Relaxed structures from a DFT study of an adlayer of atomic N on Ru(0001)

They can include metastable forms and reference structures, such as a clean host or a free molecule. Learned potentials proposed many of the starting structures, and made any amorphous part.

A slab (NRu64), relaxed in rev-vdW-DF2 with the first 32 atoms held:
65
Lattice="10.8425 0 0 -5.4212 9.3898 0 0 0 22.5" pbc="T T F"
Ru 0 1.565 6
Ru 2.711 1.565 6
Ru 5.421 1.565 6
Ru 8.132 1.565 6
Ru -1.355 3.912 6
Ru 1.355 3.912 6
Ru 4.066 3.912 6
Ru 6.777 3.912 6
Ru -2.711 6.26 6
Ru 0 6.26 6
Ru 2.711 6.26 6
Ru 5.421 6.26 6
Ru -4.066 8.607 6
Ru -1.355 8.607 6
Ru 1.355 8.607 6
Ru 4.066 8.607 6
Ru 1.355 0.783 8.138
Ru 4.066 0.783 8.138
Ru 6.777 0.783 8.138
Ru 9.487 0.783 8.138
Ru 0 3.13 8.138
Ru 2.711 3.13 8.138
Ru 5.421 3.13 8.138
Ru 8.132 3.13 8.138
Ru -1.355 5.477 8.138
Ru 1.355 5.477 8.138
Ru 4.066 5.477 8.138
Ru 6.777 5.477 8.138
Ru -2.711 7.825 8.138
Ru 0 7.825 8.138
Ru 2.711 7.825 8.138
Ru 5.421 7.825 8.138
Ru 5.428 6.256 10.227
Ru 0.005 1.563 10.269
Ru 2.716 1.562 10.267
Ru 5.429 1.552 10.269
Ru 8.139 1.56 10.269
Ru -1.349 3.909 10.269
Ru 1.359 3.909 10.269
Ru 4.068 3.917 10.281
Ru 6.78 3.916 10.285
Ru -2.712 6.255 10.285
Ru 0.009 6.256 10.269
Ru 2.722 6.251 10.282
Ru -4.069 8.603 10.281
Ru -1.341 8.607 10.269
Ru 1.351 8.61 10.27
Ru 4.08 8.602 10.282
Ru 1.356 0.775 12.336
Ru 4.063 0.784 12.329
Ru 6.788 0.79 12.331
Ru 9.493 0.773 12.338
Ru 0.003 3.128 12.332
Ru 2.718 3.133 12.336
Ru 5.421 3.061 12.327
Ru 8.125 3.133 12.335
Ru -1.361 5.482 12.335
Ru 1.367 5.477 12.338
Ru 0 7.811 12.331
Ru -2.65 7.86 12.327
Ru 2.657 7.856 12.325
Ru 3.99 5.431 12.402
Ru 6.855 5.432 12.399
Ru 5.423 7.914 12.402
N 5.424 6.258 13.373

A slab (NRu64), relaxed in rev-vdW-DF2 with the first 32 atoms held:
65
Lattice="10.8425 0 0 -5.4212 9.3898 0 0 0 22.5" pbc="T T F"
Ru 0 1.565 6
Ru 2.711 1.565 6
Ru 5.421 1.565 6
Ru 8.132 1.565 6
Ru -1.355 3.912 6
Ru 1.355 3.912 6
Ru 4.066 3.912 6
Ru 6.777 3.912 6
Ru -2.711 6.26 6
Ru 0 6.26 6
Ru 2.711 6.26 6
Ru 5.421 6.26 6
Ru -4.066 8.607 6
Ru -1.355 8.607 6
Ru 1.355 8.607 6
Ru 4.066 8.607 6
Ru 1.355 0.783 8.138
Ru 4.066 0.783 8.138
Ru 6.777 0.783 8.138
Ru 9.487 0.783 8.138
Ru 0 3.13 8.138
Ru 2.711 3.13 8.138
Ru 5.421 3.13 8.138
Ru 8.132 3.13 8.138
Ru -1.355 5.477 8.138
Ru 1.355 5.477 8.138
Ru 4.066 5.477 8.138
Ru 6.777 5.477 8.138
Ru -2.711 7.825 8.138
Ru 0 7.825 8.138
Ru 2.711 7.825 8.138
Ru 5.421 7.825 8.138
Ru 0.013 1.565 10.262
Ru 2.715 1.583 10.252
Ru 5.423 1.564 10.263
Ru 8.138 1.559 10.268
Ru -1.352 3.907 10.277
Ru 1.383 3.897 10.254
Ru 4.052 3.899 10.252
Ru 6.787 3.909 10.276
Ru 2.717 6.248 10.262
Ru -2.705 6.257 10.268
Ru 0.006 6.26 10.277
Ru 5.428 6.257 10.275
Ru -4.06 8.603 10.275
Ru -1.347 8.6 10.276
Ru 1.364 8.605 10.268
Ru 4.069 8.605 10.266
Ru 1.347 0.768 12.329
Ru 4.076 0.774 12.324
Ru 6.779 0.781 12.328
Ru 9.488 0.781 12.328
Ru -0.011 3.124 12.327
Ru 5.433 3.125 12.324
Ru 8.131 3.124 12.327
Ru -1.358 5.479 12.328
Ru 1.355 5.49 12.327
Ru 4.074 5.491 12.329
Ru 6.782 5.479 12.33
Ru -2.71 7.819 12.33
Ru 0.005 7.829 12.327
Ru 2.713 7.825 12.329
Ru 5.419 7.826 12.322
Ru 2.712 3.129 12.77
N 2.692 3.14 14.411

A slab (N4Ru64), relaxed in rev-vdW-DF2 with the first 32 atoms held:
68
Lattice="10.8425 0 0 -5.4212 9.3898 0 0 0 22.5" pbc="T T F"
Ru 0 1.565 6
Ru 2.711 1.565 6
Ru 5.421 1.565 6
Ru 8.132 1.565 6
Ru -1.355 3.912 6
Ru 1.355 3.912 6
Ru 4.066 3.912 6
Ru 6.777 3.912 6
Ru -2.711 6.26 6
Ru 0 6.26 6
Ru 2.711 6.26 6
Ru 5.421 6.26 6
Ru -4.066 8.607 6
Ru -1.355 8.607 6
Ru 1.355 8.607 6
Ru 4.066 8.607 6
Ru 1.355 0.783 8.138
Ru 4.066 0.783 8.138
Ru 6.777 0.783 8.138
Ru 9.487 0.783 8.138
Ru 0 3.13 8.138
Ru 2.711 3.13 8.138
Ru 5.421 3.13 8.138
Ru 8.132 3.13 8.138
Ru -1.355 5.477 8.138
Ru 1.355 5.477 8.138
Ru 4.066 5.477 8.138
Ru 6.777 5.477 8.138
Ru -2.711 7.825 8.138
Ru 0 7.825 8.138
Ru 2.711 7.825 8.138
Ru 5.421 7.825 8.138
Ru 2.717 1.561 10.236
Ru 8.138 1.561 10.235
Ru 0.006 6.256 10.236
Ru 5.428 6.256 10.235
Ru 0.006 1.549 10.302
Ru 5.427 1.549 10.302
Ru -1.373 3.923 10.3
Ru 1.372 3.916 10.302
Ru 4.048 3.923 10.3
Ru 6.793 3.916 10.302
Ru -2.705 6.244 10.302
Ru 2.716 6.244 10.302
Ru -4.084 8.618 10.3
Ru -1.339 8.611 10.302
Ru 1.338 8.618 10.3
Ru 4.083 8.611 10.302
Ru -0.002 3.132 12.319
Ru 5.419 3.132 12.319
Ru -2.713 7.826 12.319
Ru 2.709 7.826 12.319
Ru 4.127 0.748 12.403
Ru 9.548 0.748 12.403
Ru 1.3 0.754 12.402
Ru 6.721 0.753 12.402
Ru 2.708 3.193 12.402
Ru 8.129 3.193 12.402
Ru -1.411 5.449 12.402
Ru 1.416 5.443 12.403
Ru 4.01 5.449 12.402
Ru 6.838 5.442 12.403
Ru -0.002 7.888 12.402
Ru 5.419 7.888 12.402
N 2.716 1.562 13.435
N 8.137 1.561 13.435
N 0.006 6.257 13.435
N 5.427 6.256 13.435

A slab (N4Ru64), relaxed in rev-vdW-DF2 with the first 32 atoms held:
68
Lattice="10.8425 0 0 -5.4212 9.3898 0 0 0 22.5" pbc="T T F"
Ru 0 1.565 6
Ru 2.711 1.565 6
Ru 5.421 1.565 6
Ru 8.132 1.565 6
Ru -1.355 3.912 6
Ru 1.355 3.912 6
Ru 4.066 3.912 6
Ru 6.777 3.912 6
Ru -2.711 6.26 6
Ru 0 6.26 6
Ru 2.711 6.26 6
Ru 5.421 6.26 6
Ru -4.066 8.607 6
Ru -1.355 8.607 6
Ru 1.355 8.607 6
Ru 4.066 8.607 6
Ru 1.355 0.783 8.138
Ru 4.066 0.783 8.138
Ru 6.777 0.783 8.138
Ru 9.487 0.783 8.138
Ru 0 3.13 8.138
Ru 2.711 3.13 8.138
Ru 5.421 3.13 8.138
Ru 8.132 3.13 8.138
Ru -1.355 5.477 8.138
Ru 1.355 5.477 8.138
Ru 4.066 5.477 8.138
Ru 6.777 5.477 8.138
Ru -2.711 7.825 8.138
Ru 0 7.825 8.138
Ru 2.711 7.825 8.138
Ru 5.421 7.825 8.138
Ru 2.71 1.565 10.229
Ru -1.356 3.913 10.229
Ru 5.421 6.26 10.229
Ru 1.354 8.608 10.229
Ru 0.015 1.567 10.293
Ru 5.426 1.55 10.293
Ru 8.129 1.567 10.302
Ru 1.361 3.899 10.293
Ru 4.062 3.914 10.302
Ru 6.792 3.916 10.293
Ru -2.706 6.245 10.293
Ru -0.003 6.262 10.302
Ru 2.726 6.262 10.293
Ru -4.069 8.609 10.302
Ru -1.34 8.611 10.293
Ru 4.071 8.593 10.293
Ru 9.553 0.744 12.332
Ru 5.488 3.092 12.332
Ru 1.421 5.439 12.332
Ru -2.644 7.787 12.332
Ru 1.291 0.758 12.405
Ru 4.094 0.766 12.393
Ru 6.766 0.851 12.405
Ru 0.028 3.114 12.393
Ru 8.068 3.105 12.405
Ru 2.7 3.198 12.405
Ru -1.366 5.545 12.405
Ru 4.002 5.453 12.405
Ru 6.805 5.461 12.393
Ru -0.064 7.8 12.405
Ru 2.738 7.809 12.393
Ru 5.41 7.893 12.405
N 2.707 1.567 13.43
N -1.359 3.914 13.43
N 5.417 6.262 13.43
N 1.352 8.609 13.43

A slab (N4Ru64), relaxed in rev-vdW-DF2 with the first 32 atoms held:
68
Lattice="10.8425 0 0 -5.4212 9.3898 0 0 0 22.5" pbc="T T F"
Ru 0 1.565 6
Ru 2.711 1.565 6
Ru 5.421 1.565 6
Ru 8.132 1.565 6
Ru -1.355 3.912 6
Ru 1.355 3.912 6
Ru 4.066 3.912 6
Ru 6.777 3.912 6
Ru -2.711 6.26 6
Ru 0 6.26 6
Ru 2.711 6.26 6
Ru 5.421 6.26 6
Ru -4.066 8.607 6
Ru -1.355 8.607 6
Ru 1.355 8.607 6
Ru 4.066 8.607 6
Ru 1.355 0.783 8.138
Ru 4.066 0.783 8.138
Ru 6.777 0.783 8.138
Ru 9.487 0.783 8.138
Ru 0 3.13 8.138
Ru 2.711 3.13 8.138
Ru 5.421 3.13 8.138
Ru 8.132 3.13 8.138
Ru -1.355 5.477 8.138
Ru 1.355 5.477 8.138
Ru 4.066 5.477 8.138
Ru 6.777 5.477 8.138
Ru -2.711 7.825 8.138
Ru 0 7.825 8.138
Ru 2.711 7.825 8.138
Ru 5.421 7.825 8.138
Ru 5.432 6.25 10.232
Ru 0.005 6.257 10.234
Ru 0.002 1.552 10.276
Ru 2.719 1.561 10.28
Ru 5.433 1.55 10.25
Ru 8.131 1.551 10.251
Ru -1.353 3.922 10.291
Ru 1.359 3.923 10.283
Ru 4.06 3.923 10.277
Ru 6.777 3.909 10.312
Ru -2.713 6.247 10.301
Ru 2.72 6.249 10.305
Ru -4.078 8.606 10.272
Ru -1.34 8.609 10.292
Ru 1.341 8.63 10.319
Ru 4.084 8.605 10.301
Ru 1.353 0.776 12.338
Ru 0.05 3.099 12.313
Ru 2.663 3.168 12.332
Ru 2.706 7.836 12.328
Ru -2.712 7.88 12.32
Ru 3.983 0.727 12.404
Ru 9.579 0.746 12.397
Ru 5.38 3.159 12.392
Ru 8.166 3.195 12.397
Ru -1.408 5.45 12.393
Ru 1.426 5.436 12.397
Ru 4.011 5.434 12.404
Ru 6.83 5.437 12.418
Ru -0.005 7.853 12.398
Ru 5.436 7.898 12.403
Ru 6.774 0.755 12.477
N 0.012 6.243 13.426
N 5.416 6.264 13.427
N 5.307 1.594 13.462
N 8.258 1.595 13.457

A slab (N4Ru64), relaxed in rev-vdW-DF2 with the first 32 atoms held:
68
Lattice="10.8425 0 0 -5.4212 9.3898 0 0 0 22.5" pbc="T T F"
Ru 0 1.565 6
Ru 2.711 1.565 6
Ru 5.421 1.565 6
Ru 8.132 1.565 6
Ru -1.355 3.912 6
Ru 1.355 3.912 6
Ru 4.066 3.912 6
Ru 6.777 3.912 6
Ru -2.711 6.26 6
Ru 0 6.26 6
Ru 2.711 6.26 6
Ru 5.421 6.26 6
Ru -4.066 8.607 6
Ru -1.355 8.607 6
Ru 1.355 8.607 6
Ru 4.066 8.607 6
Ru 1.355 0.783 8.138
Ru 4.066 0.783 8.138
Ru 6.777 0.783 8.138
Ru 9.487 0.783 8.138
Ru 0 3.13 8.138
Ru 2.711 3.13 8.138
Ru 5.421 3.13 8.138
Ru 8.132 3.13 8.138
Ru -1.355 5.477 8.138
Ru 1.355 5.477 8.138
Ru 4.066 5.477 8.138
Ru 6.777 5.477 8.138
Ru -2.711 7.825 8.138
Ru 0 7.825 8.138
Ru 2.711 7.825 8.138
Ru 5.421 7.825 8.138
Ru 8.132 1.561 10.231
Ru 0.013 6.25 10.247
Ru -4.062 8.611 10.24
Ru 0.004 1.555 10.296
Ru 2.713 1.555 10.28
Ru 5.439 1.558 10.277
Ru -1.363 3.913 10.296
Ru 1.363 3.935 10.291
Ru 4.058 3.921 10.276
Ru 6.788 3.901 10.271
Ru 2.706 6.247 10.252
Ru -2.701 6.262 10.286
Ru 5.422 6.257 10.288
Ru -1.36 8.611 10.282
Ru 1.356 8.606 10.308
Ru 4.077 8.614 10.297
Ru 4.135 0.816 12.333
Ru 0.066 3.118 12.33
Ru 2.705 3.078 12.334
Ru 5.373 3.159 12.323
Ru 6.793 5.406 12.332
Ru 6.717 0.749 12.411
Ru 9.51 0.774 12.389
Ru 1.352 0.883 12.4
Ru 8.122 3.2 12.396
Ru 4.165 5.434 12.398
Ru -1.431 5.453 12.401
Ru -2.685 7.82 12.387
Ru 5.4 7.822 12.389
Ru -0.043 7.901 12.403
Ru 2.75 7.853 12.393
Ru 1.363 5.436 12.486
N 8.129 1.574 13.43
N -4.06 8.642 13.421
N -0.105 6.301 13.458
N 2.841 6.283 13.457

A slab (N6Ru64), relaxed in rev-vdW-DF2 with the first 32 atoms held:
70
Lattice="10.8425 0 0 -5.4212 9.3898 0 0 0 22.5" pbc="T T F"
Ru 0 1.565 6
Ru 2.711 1.565 6
Ru 5.421 1.565 6
Ru 8.132 1.565 6
Ru -1.355 3.912 6
Ru 1.355 3.912 6
Ru 4.066 3.912 6
Ru 6.777 3.912 6
Ru -2.711 6.26 6
Ru 0 6.26 6
Ru 2.711 6.26 6
Ru 5.421 6.26 6
Ru -4.066 8.607 6
Ru -1.355 8.607 6
Ru 1.355 8.607 6
Ru 4.066 8.607 6
Ru 1.355 0.783 8.138
Ru 4.066 0.783 8.138
Ru 6.777 0.783 8.138
Ru 9.487 0.783 8.138
Ru 0 3.13 8.138
Ru 2.711 3.13 8.138
Ru 5.421 3.13 8.138
Ru 8.132 3.13 8.138
Ru -1.355 5.477 8.138
Ru 1.355 5.477 8.138
Ru 4.066 5.477 8.138
Ru 6.777 5.477 8.138
Ru -2.711 7.825 8.138
Ru 0 7.825 8.138
Ru 2.711 7.825 8.138
Ru 5.421 7.825 8.138
Ru 5.439 1.555 10.249
Ru 8.13 1.558 10.249
Ru 1.36 3.927 10.249
Ru 0.007 6.253 10.248
Ru -4.081 8.604 10.25
Ru 0.001 1.553 10.281
Ru 2.714 1.566 10.298
Ru -1.349 3.925 10.295
Ru 4.056 3.926 10.281
Ru 6.787 3.9 10.297
Ru -2.721 6.262 10.297
Ru 2.703 6.251 10.3
Ru 5.425 6.263 10.251
Ru -1.343 8.606 10.28
Ru 1.355 8.626 10.301
Ru 4.081 8.598 10.301
Ru 2.713 7.824 12.332
Ru 1.353 0.81 12.386
Ru 4.048 0.764 12.385
Ru 9.522 0.768 12.388
Ru -0.011 3.087 12.386
Ru 2.74 3.119 12.387
Ru 5.39 3.161 12.387
Ru 8.178 3.197 12.408
Ru 6.817 5.404 12.406
Ru -1.434 5.485 12.407
Ru 4.042 5.459 12.387
Ru -2.663 7.839 12.389
Ru -0.003 7.855 12.387
Ru 6.784 0.747 12.475
Ru 1.384 5.502 12.472
Ru 5.388 7.837 12.473
N 5.337 1.607 13.482
N 8.25 1.606 13.489
N 1.37 3.813 13.48
N 5.41 6.138 13.49
N -0.092 6.332 13.493
N -3.984 8.663 13.481

A slab (N6Ru64), relaxed in rev-vdW-DF2 with the first 32 atoms held:
70
Lattice="10.8425 0 0 -5.4212 9.3898 0 0 0 22.5" pbc="T T F"
Ru 0 1.565 6
Ru 2.711 1.565 6
Ru 5.421 1.565 6
Ru 8.132 1.565 6
Ru -1.355 3.912 6
Ru 1.355 3.912 6
Ru 4.066 3.912 6
Ru 6.777 3.912 6
Ru -2.711 6.26 6
Ru 0 6.26 6
Ru 2.711 6.26 6
Ru 5.421 6.26 6
Ru -4.066 8.607 6
Ru -1.355 8.607 6
Ru 1.355 8.607 6
Ru 4.066 8.607 6
Ru 1.355 0.783 8.138
Ru 4.066 0.783 8.138
Ru 6.777 0.783 8.138
Ru 9.487 0.783 8.138
Ru 0 3.13 8.138
Ru 2.711 3.13 8.138
Ru 5.421 3.13 8.138
Ru 8.132 3.13 8.138
Ru -1.355 5.477 8.138
Ru 1.355 5.477 8.138
Ru 4.066 5.477 8.138
Ru 6.777 5.477 8.138
Ru -2.711 7.825 8.138
Ru 0 7.825 8.138
Ru 2.711 7.825 8.138
Ru 5.421 7.825 8.138
Ru 8.141 1.543 10.248
Ru 0.009 6.238 10.248
Ru 0.002 1.538 10.281
Ru 5.433 1.546 10.289
Ru 2.712 1.555 10.254
Ru -1.365 3.913 10.282
Ru 1.362 3.924 10.31
Ru 4.064 3.934 10.298
Ru 6.778 3.914 10.277
Ru -2.699 6.241 10.289
Ru 2.713 6.233 10.281
Ru 5.422 6.25 10.254
Ru -4.068 8.629 10.298
Ru -1.354 8.609 10.277
Ru 1.346 8.607 10.282
Ru 4.072 8.619 10.31
Ru 5.421 3.142 12.315
Ru -2.711 7.837 12.315
Ru 4.146 0.748 12.38
Ru 6.721 0.742 12.402
Ru -0.002 3.172 12.393
Ru 2.744 3.175 12.394
Ru 8.099 3.2 12.388
Ru -1.411 5.437 12.402
Ru 6.857 5.442 12.38
Ru -0.033 7.895 12.388
Ru 2.709 7.867 12.393
Ru 5.455 7.87 12.394
Ru 1.382 0.754 12.47
Ru 9.476 0.757 12.484
Ru 4.093 5.449 12.47
Ru 1.344 5.452 12.484
N 2.857 1.612 13.478
N 8.012 1.618 13.482
N 0.017 1.659 13.512
N -0.12 6.313 13.482
N 5.568 6.307 13.478
N 2.728 6.354 13.512

A slab (N6Ru64), relaxed in rev-vdW-DF2 with the first 32 atoms held:
70
Lattice="10.8425 0 0 -5.4212 9.3898 0 0 0 22.5" pbc="T T F"
Ru 0 1.565 6
Ru 2.711 1.565 6
Ru 5.421 1.565 6
Ru 8.132 1.565 6
Ru -1.355 3.912 6
Ru 1.355 3.912 6
Ru 4.066 3.912 6
Ru 6.777 3.912 6
Ru -2.711 6.26 6
Ru 0 6.26 6
Ru 2.711 6.26 6
Ru 5.421 6.26 6
Ru -4.066 8.607 6
Ru -1.355 8.607 6
Ru 1.355 8.607 6
Ru 4.066 8.607 6
Ru 1.355 0.783 8.138
Ru 4.066 0.783 8.138
Ru 6.777 0.783 8.138
Ru 9.487 0.783 8.138
Ru 0 3.13 8.138
Ru 2.711 3.13 8.138
Ru 5.421 3.13 8.138
Ru 8.132 3.13 8.138
Ru -1.355 5.477 8.138
Ru 1.355 5.477 8.138
Ru 4.066 5.477 8.138
Ru 6.777 5.477 8.138
Ru -2.711 7.825 8.138
Ru 0 7.825 8.138
Ru 2.711 7.825 8.138
Ru 5.421 7.825 8.138
Ru -1.35 3.899 10.236
Ru -4.061 8.593 10.237
Ru -0.007 1.561 10.297
Ru 2.72 1.561 10.271
Ru 5.422 1.573 10.258
Ru 8.12 1.59 10.304
Ru 1.343 3.913 10.285
Ru 4.08 3.905 10.302
Ru 6.773 3.906 10.265
Ru -2.718 6.256 10.297
Ru 0.01 6.255 10.271
Ru 2.711 6.268 10.258
Ru 5.41 6.285 10.304
Ru -1.368 8.608 10.285
Ru 1.369 8.6 10.302
Ru 4.062 8.601 10.265
Ru 2.669 3.094 12.316
Ru -0.042 7.788 12.316
Ru 6.795 0.747 12.391
Ru 1.403 0.848 12.393
Ru 4.025 0.75 12.381
Ru 9.448 0.822 12.402
Ru 0.075 3.087 12.409
Ru 1.314 5.445 12.381
Ru 4.084 5.441 12.391
Ru -1.307 5.543 12.393
Ru 6.738 5.517 12.402
Ru -2.636 7.782 12.409
Ru 5.384 3.13 12.455
Ru 8.154 3.138 12.48
Ru 2.674 7.825 12.455
Ru 5.444 7.833 12.48
N 5.402 1.439 13.48
N -1.221 3.957 13.482
N 6.737 4.017 13.524
N 2.691 6.134 13.48
N -3.932 8.652 13.482
N 4.026 8.712 13.524

A slab (N6Ru64), relaxed in rev-vdW-DF2 with the first 32 atoms held:
70
Lattice="10.8425 0 0 -5.4212 9.3898 0 0 0 22.5" pbc="T T F"
Ru 0 1.565 6
Ru 2.711 1.565 6
Ru 5.421 1.565 6
Ru 8.132 1.565 6
Ru -1.355 3.912 6
Ru 1.355 3.912 6
Ru 4.066 3.912 6
Ru 6.777 3.912 6
Ru -2.711 6.26 6
Ru 0 6.26 6
Ru 2.711 6.26 6
Ru 5.421 6.26 6
Ru -4.066 8.607 6
Ru -1.355 8.607 6
Ru 1.355 8.607 6
Ru 4.066 8.607 6
Ru 1.355 0.783 8.138
Ru 4.066 0.783 8.138
Ru 6.777 0.783 8.138
Ru 9.487 0.783 8.138
Ru 0 3.13 8.138
Ru 2.711 3.13 8.138
Ru 5.421 3.13 8.138
Ru 8.132 3.13 8.138
Ru -1.355 5.477 8.138
Ru 1.355 5.477 8.138
Ru 4.066 5.477 8.138
Ru 6.777 5.477 8.138
Ru -2.711 7.825 8.138
Ru 0 7.825 8.138
Ru 2.711 7.825 8.138
Ru 5.421 7.825 8.138
Ru 0.006 1.548 10.249
Ru 0.011 6.24 10.246
Ru 5.42 6.24 10.25
Ru 5.427 1.544 10.25
Ru 8.136 1.549 10.291
Ru 2.715 1.553 10.281
Ru -1.359 3.918 10.265
Ru 1.353 3.923 10.312
Ru 4.068 3.923 10.312
Ru 6.779 3.918 10.269
Ru 2.715 6.232 10.278
Ru -2.706 6.255 10.294
Ru -4.063 8.626 10.294
Ru -1.359 8.625 10.291
Ru 1.354 8.604 10.285
Ru 4.067 8.605 10.284
Ru 8.135 3.192 12.318
Ru -2.712 7.857 12.325
Ru 6.843 0.744 12.396
Ru 9.43 0.743 12.398
Ru -0.042 3.174 12.389
Ru 2.708 3.177 12.406
Ru 5.46 3.177 12.387
Ru -1.419 5.436 12.391
Ru 6.85 5.435 12.392
Ru -0.034 7.867 12.381
Ru 2.713 7.894 12.396
Ru 5.454 7.87 12.381
Ru 1.335 0.755 12.468
Ru 4.093 0.754 12.468
Ru 1.335 5.455 12.477
Ru 4.095 5.455 12.48
N -0.119 1.617 13.48
N 2.717 1.645 13.507
N 5.554 1.617 13.478
N -0.131 6.32 13.48
N 2.72 6.339 13.51
N 5.572 6.325 13.48

A slab (N8Ru64), relaxed in rev-vdW-DF2 with the first 32 atoms held:
72
Lattice="10.8425 0 0 -5.4212 9.3898 0 0 0 22.5" pbc="T T F"
Ru 0 1.565 6
Ru 2.711 1.565 6
Ru 5.421 1.565 6
Ru 8.132 1.565 6
Ru -1.355 3.912 6
Ru 1.355 3.912 6
Ru 4.066 3.912 6
Ru 6.777 3.912 6
Ru -2.711 6.26 6
Ru 0 6.26 6
Ru 2.711 6.26 6
Ru 5.421 6.26 6
Ru -4.066 8.607 6
Ru -1.355 8.607 6
Ru 1.355 8.607 6
Ru 4.066 8.607 6
Ru 1.355 0.783 8.138
Ru 4.066 0.783 8.138
Ru 6.777 0.783 8.138
Ru 9.487 0.783 8.138
Ru 0 3.13 8.138
Ru 2.711 3.13 8.138
Ru 5.421 3.13 8.138
Ru 8.132 3.13 8.138
Ru -1.355 5.477 8.138
Ru 1.355 5.477 8.138
Ru 4.066 5.477 8.138
Ru 6.777 5.477 8.138
Ru -2.711 7.825 8.138
Ru 0 7.825 8.138
Ru 2.711 7.825 8.138
Ru 5.421 7.825 8.138
Ru 0.005 1.542 10.273
Ru 2.715 1.542 10.273
Ru 5.426 1.542 10.273
Ru 8.137 1.541 10.273
Ru -1.356 3.922 10.283
Ru 1.355 3.922 10.284
Ru 4.065 3.922 10.284
Ru 6.776 3.922 10.283
Ru -2.706 6.237 10.273
Ru 0.005 6.236 10.273
Ru 2.715 6.237 10.273
Ru 5.426 6.236 10.273
Ru -4.067 8.617 10.283
Ru -1.356 8.617 10.283
Ru 1.354 8.617 10.284
Ru 4.065 8.617 10.284
Ru -0.001 3.195 12.389
Ru 2.71 3.195 12.388
Ru 5.421 3.195 12.389
Ru 8.131 3.195 12.389
Ru -2.711 7.89 12.389
Ru -0.001 7.89 12.389
Ru 2.71 7.89 12.389
Ru 5.42 7.89 12.388
Ru 1.359 0.764 12.467
Ru 4.068 0.764 12.467
Ru 6.779 0.764 12.468
Ru 9.49 0.764 12.467
Ru -1.353 5.459 12.467
Ru 1.358 5.459 12.467
Ru 4.069 5.459 12.467
Ru 6.779 5.459 12.467
N 0.006 1.678 13.517
N 2.717 1.677 13.517
N 5.427 1.678 13.518
N 8.138 1.678 13.517
N -2.704 6.374 13.517
N 0.006 6.373 13.518
N 2.717 6.374 13.517
N 5.427 6.373 13.517

A slab (N8Ru64), relaxed in rev-vdW-DF2 with the first 32 atoms held:
72
Lattice="10.8425 0 0 -5.4212 9.3898 0 0 0 22.5" pbc="T T F"
Ru 0 1.565 6
Ru 2.711 1.565 6
Ru 5.421 1.565 6
Ru 8.132 1.565 6
Ru -1.355 3.912 6
Ru 1.355 3.912 6
Ru 4.066 3.912 6
Ru 6.777 3.912 6
Ru -2.711 6.26 6
Ru 0 6.26 6
Ru 2.711 6.26 6
Ru 5.421 6.26 6
Ru -4.066 8.607 6
Ru -1.355 8.607 6
Ru 1.355 8.607 6
Ru 4.066 8.607 6
Ru 1.355 0.783 8.138
Ru 4.066 0.783 8.138
Ru 6.777 0.783 8.138
Ru 9.487 0.783 8.138
Ru 0 3.13 8.138
Ru 2.711 3.13 8.138
Ru 5.421 3.13 8.138
Ru 8.132 3.13 8.138
Ru -1.355 5.477 8.138
Ru 1.355 5.477 8.138
Ru 4.066 5.477 8.138
Ru 6.777 5.477 8.138
Ru -2.711 7.825 8.138
Ru 0 7.825 8.138
Ru 2.711 7.825 8.138
Ru 5.421 7.825 8.138
Ru 1.352 3.914 10.249
Ru 6.773 3.914 10.248
Ru -4.071 8.61 10.249
Ru 1.352 8.61 10.249
Ru 0.014 1.569 10.297
Ru 2.713 1.57 10.251
Ru 5.434 1.571 10.297
Ru 8.134 1.571 10.251
Ru -1.373 3.915 10.297
Ru 4.05 3.915 10.297
Ru -2.707 6.265 10.251
Ru 0.014 6.265 10.297
Ru 2.713 6.266 10.25
Ru 5.434 6.266 10.297
Ru -1.372 8.61 10.297
Ru 4.05 8.61 10.297
Ru 1.352 0.772 12.449
Ru 4.11 0.784 12.397
Ru 6.773 0.772 12.449
Ru 9.532 0.783 12.397
Ru -0.043 3.135 12.398
Ru 5.378 3.134 12.399
Ru -1.31 5.479 12.397
Ru 1.352 5.467 12.449
Ru 4.111 5.478 12.398
Ru 6.774 5.467 12.448
Ru -0.043 7.829 12.399
Ru 5.378 7.829 12.399
Ru 2.713 3.119 12.452
Ru 8.134 3.119 12.452
Ru -2.709 7.814 12.452
Ru 2.713 7.814 12.452
N 2.834 1.533 13.539
N 8.255 1.53 13.539
N 1.236 3.881 13.54
N 6.659 3.88 13.54
N -2.588 6.226 13.538
N 2.836 6.227 13.539
N -4.183 8.575 13.54
N 1.236 8.575 13.54
